Relaxed crystal structures

AuMoN (P4/nmm), relaxed in r2SCAN:
{"group": "P4/nmm", "origin": 2, "cell": {"a": 2.931, "c": 9.714}, "sites": [["Au", "2c", 0.25, 0.25, 0.1081], ["Mo", "2c", 0.25, 0.25, 0.3999], ["N", "2c", 0.25, 0.25, 0.6235]]}

AuMoN (P3m1), relaxed in r2SCAN:
{"group": "P3m1", "cell": {"a": 2.875, "c": 10.923}, "sites": [["Mo", "1a", 0, 0, 0], ["N", "1b", "1/3", "2/3", 0.1252], ["Mo", "1a", 0, 0, 0.2558], ["N", "1b", "1/3", "2/3", 0.3655], ["Au", "1b", "1/3", "2/3", 0.5655], ["Au", "1c", "2/3", "1/3", 0.7843]]}

AuMoN (P-3m1), relaxed in r2SCAN:
{"group": "P-3m1", "cell": {"a": 2.895, "c": 11.192}, "sites": [["Au", "1a", 0, 0, 0], ["N", "2c", 0, 0, 0.1853], ["Mo", "2d", "1/3", "2/3", 0.2904], ["Au", "1b", 0, 0, 0.5]]}

AuMoN (P-31m), relaxed in r2SCAN:
{"group": "P-31m", "cell": {"a": 4.954, "c": 44.001}, "sites": [["Mo", "2c", "1/3", "2/3", 0], ["N", "6k", 0.6581, 0, 0.0333], ["Mo", "6k", 0.3273, 0, 0.0625], ["N", "6k", 0.6579, 0, 0.0919], ["Mo", "4h", "1/3", "2/3", 0.125], ["N", "6k", 0.3409, 0, 0.1583], ["Mo", "6k", 0.6699, 0, 0.1875], ["N", "6k", 0.334, 0, 0.2186], ["Mo", "2e", 0, 0, 0.2509], ["Mo", "4h", "1/3", "2/3", 0.251], ["Au", "6k", 0.6667, 0, 0.3045], ["Au", "6k", 0.3333, 0, 0.3603], ["Au", "2e", 0, 0, 0.4165], ["Au", "4h", "1/3", "2/3", 0.4165], ["Au", "6k", 0.6667, 0, 0.4722]]}

AuMoN (P-31m), relaxed in r2SCAN:
{"group": "P-31m", "cell": {"a": 4.919, "c": 44.373}, "sites": [["Mo", "2c", "1/3", "2/3", 0], ["N", "6k", 0.666, 0, 0.0327], ["Mo", "2e", 0, 0, 0.0624], ["Mo", "4h", "1/3", "2/3", 0.0624], ["N", "6k", 0.6659, 0, 0.0922], ["Mo", "4h", "1/3", "2/3", 0.1248], ["N", "6k", 0.333, 0, 0.1574], ["Mo", "2e", 0, 0, 0.1858], ["Mo", "4h", "1/3", "2/3", 0.1876], ["N", "6k", 0.3343, 0, 0.2189], ["Mo", "2e", 0, 0, 0.2501], ["Mo", "4h", "1/3", "2/3", 0.2511], ["Au", "6k", 0.667, 0, 0.3042], ["Au", "6k", 0.3331, 0, 0.3601], ["Au", "2e", 0, 0, 0.4164], ["Au", "4h", "1/3", "2/3", 0.4163], ["Au", "6k", 0.6667, 0, 0.4721]]}

AuMoN (P21/m), relaxed in r2SCAN:
{"group": "P2_1/m", "cell": {"a": 4.962, "b": 2.854, "c": 65.153, "beta": 90.18}, "sites": [["Mo", "2e", 0.241, 0.25, -0.0005], ["N", "2e", 0.9163, 0.25, 0.023], ["N", "2e", 0.4203, 0.75, 0.0221], ["Mo", "2e", 0.2529, 0.25, 0.0428], ["Mo", "2e", 0.7573, 0.75, 0.0446], ["N", "2e", 0.9325, 0.25, 0.063], ["N", "2e", 0.4168, 0.75, 0.0636], ["Mo", "2e", 0.2409, 0.25, 0.0852], ["N", "2e", 0.5503, 0.25, 0.1074], ["N", "2e", 0.0656, 0.75, 0.1068], ["Mo", "2e", 0.2301, 0.25, 0.1275], ["Mo", "2e", 0.7249, 0.75, 0.1259], ["N", "2e", 0.5653, 0.25, 0.1475], ["N", "2e", 0.0616, 0.75, 0.1482], ["Mo", "2e", 0.2379, 0.25, 0.1706], ["Mo", "2e", 0.7247, 0.75, 0.1701], ["N", "2e", 0.9006, 0.25, 0.1929], ["N", "2e", 0.3997, 0.75, 0.1933], ["Mo", "2e", 0.2338, 0.25, 0.2141], ["Mo", "2e", 0.7346, 0.75, 0.2139], ["N", "2e", 0.9021, 0.25, 0.2353], ["N", "2e", 0.4027, 0.75, 0.2355], ["Mo", "2e", 0.2357, 0.25, 0.257], ["Mo", "2e", 0.7346, 0.75, 0.257], ["Au", "2e", 0.5696, 0.25, 0.2931], ["Au", "2e", 0.0696, 0.75, 0.2931], ["Au", "2e", 0.2389, 0.25, 0.3309], ["Au", "2e", 0.7389, 0.75, 0.3309], ["Au", "2e", 0.9084, 0.25, 0.3686], ["Au", "2e", 0.4083, 0.75, 0.3686], ["Au", "2e", 0.5778, 0.25, 0.4062], ["Au", "2e", 0.0777, 0.75, 0.4062], ["Au", "2e", 0.2468, 0.25, 0.4437], ["Au", "2e", 0.7468, 0.75, 0.4437], ["Au", "2e", 0.9157, 0.25, 0.4812], ["Au", "2e", 0.4157, 0.75, 0.4812]]}

AuMoN (P-3), relaxed in r2SCAN:
{"group": "P-3", "cell": {"a": 4.922, "c": 44.319}, "sites": [["Mo", "2d", "1/3", "2/3", 0.0003], ["N", "6g", 0.6664, 0.0006, 0.0326], ["Mo", "2c", 0, 0, 0.0611], ["Mo", "2d", "1/3", "2/3", 0.0636], ["Mo", "2d", "2/3", "1/3", 0.0622], ["N", "6g", 0.6674, 0.0014, 0.092], ["Mo", "2c", 0, 0, 0.1244], ["Mo", "2d", "2/3", "1/3", 0.1247], ["N", "6g", 0.3333, -0.0006, 0.1571], ["Mo", "2c", 0, 0, 0.1873], ["Mo", "2d", "1/3", "2/3", 0.1856], ["Mo", "2d", "2/3", "1/3", 0.1873], ["N", "6g", 0.3333, 0.001, 0.2187], ["Mo", "2c", 0, 0, 0.2509], ["Mo", "2d", "1/3", "2/3", 0.2499], ["Mo", "2d", "2/3", "1/3", 0.2509], ["Au", "6g", 0.6662, -0.0005, 0.3041], ["Au", "6g", 0.3334, -0.0002, 0.36], ["Au", "2c", 0, 0, 0.4163], ["Au", "2d", "1/3", "2/3", 0.4164], ["Au", "2d", "2/3", "1/3", 0.4162], ["Au", "6g", 0.6668, 0.0002, 0.4721]]}

AuMoN (P-3), relaxed in r2SCAN:
{"group": "P-3", "cell": {"a": 4.934, "c": 44.08}, "sites": [["Mo", "2d", "1/3", "2/3", 0.0003], ["N", "6g", 0.6661, 0.0006, 0.0327], ["Mo", "2c", 0, 0, 0.0613], ["Mo", "2d", "1/3", "2/3", 0.0639], ["Mo", "2d", "2/3", "1/3", 0.0625], ["N", "6g", 0.6676, 0.0018, 0.0924], ["Mo", "2c", 0, 0, 0.1249], ["Mo", "2d", "2/3", "1/3", 0.1253], ["N", "6g", 0.3332, -0.0016, 0.1578], ["Mo", "2c", 0, 0, 0.1878], ["Mo", "2d", "1/3", "2/3", 0.1862], ["Mo", "2d", "2/3", "1/3", 0.1878], ["N", "6g", 0.3333, -0.0004, 0.219], ["Mo", "6g", 0.6662, -0.0005, 0.2506], ["Au", "6g", 0.3333, 0.0003, 0.3036], ["Au", "6g", 0.6665, -0.0001, 0.3599], ["Au", "2c", 0, 0, 0.416], ["Au", "2d", "1/3", "2/3", 0.416], ["Au", "2d", "2/3", "1/3", 0.416], ["Au", "6g", 0.3333, 0, 0.472]]}

AuMoN (P4mm), relaxed in r2SCAN:
{"group": "P4mm", "cell": {"a": 4.118, "c": 59.061}, "sites": [["Mo", "2c", 0.5, 0, 0], ["N", "1b", 0.5, 0.5, -0.0058], ["N", "2c", 0.5, 0, 0.0328], ["Mo", "1b", 0.5, 0.5, 0.0304], ["Mo", "2c", 0.5, 0, 0.0724], ["N", "1b", 0.5, 0.5, 0.0664], ["N", "2c", 0.5, 0, 0.1056], ["Mo", "1b", 0.5, 0.5, 0.1026], ["Mo", "2c", 0.5, 0, 0.1437], ["N", "1b", 0.5, 0.5, 0.1381], ["N", "2c", 0.5, 0, 0.1775], ["Mo", "1b", 0.5, 0.5, 0.1741], ["Mo", "2c", 0.5, 0, 0.215], ["N", "1b", 0.5, 0.5, 0.2096], ["N", "2c", 0.5, 0, 0.249], ["Mo", "1b", 0.5, 0.5, 0.2455], ["Mo", "2c", 0.5, 0, 0.2863], ["N", "1b", 0.5, 0.5, 0.281], ["N", "2c", 0.5, 0, 0.3204], ["Mo", "1b", 0.5, 0.5, 0.3168], ["Mo", "2c", 0.5, 0, 0.3577], ["N", "1b", 0.5, 0.5, 0.3525], ["N", "2c", 0.5, 0, 0.3917], ["Mo", "1b", 0.5, 0.5, 0.3882], ["Mo", "2c", 0.5, 0, 0.4289], ["N", "1b", 0.5, 0.5, 0.424], ["N", "2c", 0.5, 0, 0.4627], ["Mo", "1b", 0.5, 0.5, 0.4596], ["Mo", "2c", 0.5, 0, 0.5004], ["N", "1b", 0.5, 0.5, 0.4964], ["N", "2c", 0.5, 0, 0.5332], ["Mo", "1b", 0.5, 0.5, 0.5322], ["Au", "2c", 0.5, 0, 0.5728], ["Au", "1a", 0, 0, 0.6077], ["Au", "1b", 0.5, 0.5, 0.607], ["Au", "2c", 0.5, 0, 0.6424], ["Au", "1a", 0, 0, 0.6775], ["Au", "1b", 0.5, 0.5, 0.6772], ["Au", "2c", 0.5, 0, 0.7123], ["Au", "1a", 0, 0, 0.7473], ["Au", "1b", 0.5, 0.5, 0.7472], ["Au", "2c", 0.5, 0, 0.7822], ["Au", "1a", 0, 0, 0.8171], ["Au", "1b", 0.5, 0.5, 0.8172], ["Au", "2c", 0.5, 0, 0.852], ["Au", "1a", 0, 0, 0.8869], ["Au", "1b", 0.5, 0.5, 0.8871], ["Au", "2c", 0.5, 0, 0.9219], ["Au", "1a", 0, 0, 0.9644], ["Au", "1b", 0.5, 0.5, 0.9538]]}

AuMoN (P4mm), relaxed in r2SCAN:
{"group": "P4mm", "cell": {"a": 4.094, "c": 58.205}, "sites": [["Mo", "2c", 0.5, 0, 0], ["N", "1a", 0, 0, -0.0031], ["N", "2c", 0.5, 0, 0.0328], ["Mo", "1b", 0.5, 0.5, 0.0326], ["Mo", "2c", 0.5, 0, 0.0697], ["N", "1a", 0, 0, 0.0684], ["N", "2c", 0.5, 0, 0.1039], ["Mo", "1b", 0.5, 0.5, 0.1038], ["Mo", "2c", 0.5, 0, 0.1395], ["N", "1a", 0, 0, 0.1392], ["N", "2c", 0.5, 0, 0.1743], ["Mo", "1b", 0.5, 0.5, 0.1744], ["Mo", "2c", 0.5, 0, 0.2096], ["N", "1a", 0, 0, 0.2095], ["N", "2c", 0.5, 0, 0.2447], ["Mo", "1b", 0.5, 0.5, 0.2447], ["Mo", "2c", 0.5, 0, 0.2799], ["N", "1a", 0, 0, 0.2799], ["N", "2c", 0.5, 0, 0.315], ["Mo", "1b", 0.5, 0.5, 0.3151], ["Mo", "2c", 0.5, 0, 0.3503], ["N", "1a", 0, 0, 0.3502], ["N", "2c", 0.5, 0, 0.3853], ["Mo", "1b", 0.5, 0.5, 0.3854], ["Mo", "2c", 0.5, 0, 0.4208], ["N", "1a", 0, 0, 0.4205], ["N", "2c", 0.5, 0, 0.4555], ["Mo", "1b", 0.5, 0.5, 0.4554], ["Mo", "2c", 0.5, 0, 0.4918], ["N", "1a", 0, 0, 0.4904], ["N", "2c", 0.5, 0, 0.5258], ["Mo", "1b", 0.5, 0.5, 0.5247], ["Au", "2c", 0.5, 0, 0.565], ["Au", "1a", 0, 0, 0.6008], ["Au", "1b", 0.5, 0.5, 0.6], ["Au", "2c", 0.5, 0, 0.6364], ["Au", "1a", 0, 0, 0.6723], ["Au", "1b", 0.5, 0.5, 0.6721], ["Au", "2c", 0.5, 0, 0.7081], ["Au", "1a", 0, 0, 0.7439], ["Au", "1b", 0.5, 0.5, 0.7439], ["Au", "2c", 0.5, 0, 0.7798], ["Au", "1a", 0, 0, 0.8156], ["Au", "1b", 0.5, 0.5, 0.8156], ["Au", "2c", 0.5, 0, 0.8515], ["Au", "1a", 0, 0, 0.8875], ["Au", "1b", 0.5, 0.5, 0.8871], ["Au", "2c", 0.5, 0, 0.9232], ["Au", "1a", 0, 0, 0.9567], ["Au", "1b", 0.5, 0.5, 0.9641]]}

AuMoN (P3m1), relaxed in r2SCAN:
{"group": "P3m1", "cell": {"a": 2.859, "c": 137.898}, "sites": [["Mo", "1a", 0, 0, 0.0003], ["Mo", "1a", 0, 0, 0.0207], ["Mo", "1a", 0, 0, 0.0413], ["Mo", "1a", 0, 0, 0.0619], ["Mo", "1a", 0, 0, 0.0824], ["Mo", "1a", 0, 0, 0.103], ["Mo", "1a", 0, 0, 0.1236], ["Mo", "1a", 0, 0, 0.1442], ["Mo", "1a", 0, 0, 0.1648], ["Mo", "1a", 0, 0, 0.1854], ["Mo", "1a", 0, 0, 0.206], ["Mo", "1a", 0, 0, 0.2266], ["Mo", "1a", 0, 0, 0.2472], ["Mo", "1a", 0, 0, 0.2678], ["Mo", "1a", 0, 0, 0.2884], ["Mo", "1a", 0, 0, 0.309], ["Mo", "1a", 0, 0, 0.3295], ["Mo", "1a", 0, 0, 0.3501], ["Mo", "1a", 0, 0, 0.3707], ["Mo", "1a", 0, 0, 0.3913], ["Mo", "1a", 0, 0, 0.4119], ["Mo", "1a", 0, 0, 0.4325], ["Mo", "1a", 0, 0, 0.4531], ["Mo", "1a", 0, 0, 0.4737], ["Mo", "1a", 0, 0, 0.4944], ["Mo", "1a", 0, 0, 0.5149], ["N", "1b", "1/3", "2/3", 0.0106], ["N", "1b", "1/3", "2/3", 0.0306], ["N", "1c", "2/3", "1/3", 0.052], ["N", "1c", "2/3", "1/3", 0.0717], ["N", "1b", "1/3", "2/3", 0.0932], ["N", "1b", "1/3", "2/3", 0.1129], ["N", "1c", "2/3", "1/3", 0.1343], ["N", "1c", "2/3", "1/3", 0.1541], ["N", "1b", "1/3", "2/3", 0.1755], ["N", "1b", "1/3", "2/3", 0.1953], ["N", "1c", "2/3", "1/3", 0.2167], ["N", "1c", "2/3", "1/3", 0.2365], ["N", "1b", "1/3", "2/3", 0.2579], ["N", "1b", "1/3", "2/3", 0.2777], ["N", "1c", "2/3", "1/3", 0.2991], ["N", "1c", "2/3", "1/3", 0.3188], ["N", "1b", "1/3", "2/3", 0.3403], ["N", "1b", "1/3", "2/3", 0.36], ["N", "1c", "2/3", "1/3", 0.3814], ["N", "1c", "2/3", "1/3", 0.4012], ["N", "1b", "1/3", "2/3", 0.4226], ["N", "1b", "1/3", "2/3", 0.4424], ["N", "1c", "2/3", "1/3", 0.4638], ["N", "1c", "2/3", "1/3", 0.4835], ["N", "1b", "1/3", "2/3", 0.5048], ["N", "1b", "1/3", "2/3", 0.5237], ["Au", "1b", "1/3", "2/3", 0.5394], ["Au", "1c", "2/3", "1/3", 0.5567], ["Au", "1a", 0, 0, 0.5745], ["Au", "1b", "1/3", "2/3", 0.5923], ["Au", "1c", "2/3", "1/3", 0.6101], ["Au", "1a", 0, 0, 0.6278], ["Au", "1b", "1/3", "2/3", 0.6456], ["Au", "1c", "2/3", "1/3", 0.6634], ["Au", "1a", 0, 0, 0.6811], ["Au", "1b", "1/3", "2/3", 0.6989], ["Au", "1c", "2/3", "1/3", 0.7166], ["Au", "1a", 0, 0, 0.7344], ["Au", "1b", "1/3", "2/3", 0.7522], ["Au", "1c", "2/3", "1/3", 0.7699], ["Au", "1a", 0, 0, 0.7877], ["Au", "1b", "1/3", "2/3", 0.8055], ["Au", "1c", "2/3", "1/3", 0.8232], ["Au", "1a", 0, 0, 0.841], ["Au", "1b", "1/3", "2/3", 0.8588], ["Au", "1c", "2/3", "1/3", 0.8765], ["Au", "1a", 0, 0, 0.8943], ["Au", "1b", "1/3", "2/3", 0.912], ["Au", "1c", "2/3", "1/3", 0.9298], ["Au", "1a", 0, 0, 0.9476], ["Au", "1b", "1/3", "2/3", 0.9655], ["Au", "1c", "2/3", "1/3", 0.9833]]}

Mo5N6 (P6322), relaxed in r2SCAN:
{"group": "P6_322", "cell": {"a": 4.885, "c": 11.078}, "sites": [["Mo", "2a", 0, 0, 0], ["Mo", "4f", "1/3", "2/3", -0.0046], ["Mo", "2b", 0, 0, 0.25], ["Mo", "2c", "1/3", "2/3", 0.25], ["N", "12i", 0.333, 0.0003, 0.1193]]}

AuMoN (C2/m), relaxed in r2SCAN:
{"group": "C2/m", "cell": {"a": 65.216, "b": 2.88, "c": 5.026, "beta": 93.8}, "sites": [["Au", "4i", 0.0186, 0, 0.1795], ["Au", "4i", 0.0556, 0, 0.5403], ["Au", "4i", 0.0934, 0, 0.8993], ["Au", "4i", 0.4073, 0, 0.5981], ["Au", "4i", 0.444, 0, 0.9603], ["Au", "4i", 0.4815, 0, 0.3197], ["Mo", "4i", 0.1282, 0, 0.2634], ["Mo", "4i", 0.2057, 0, 0.717], ["Mo", "4i", 0.2496, 0, 0.7619], ["Mo", "4i", 0.2926, 0, 0.7846], ["Mo", "4i", 0.3357, 0, 0.8398], ["Mo", "4i", 0.3709, 0, 0.2485], ["N", "4i", 0.1474, 0, 0.948], ["N", "4i", 0.1871, 0, 0.3574], ["N", "4i", 0.2281, 0, 0.4019], ["N", "4i", 0.2729, 0, 0.1036], ["N", "4i", 0.3126, 0, 0.12], ["N", "4i", 0.3528, 0, 0.5365]]}
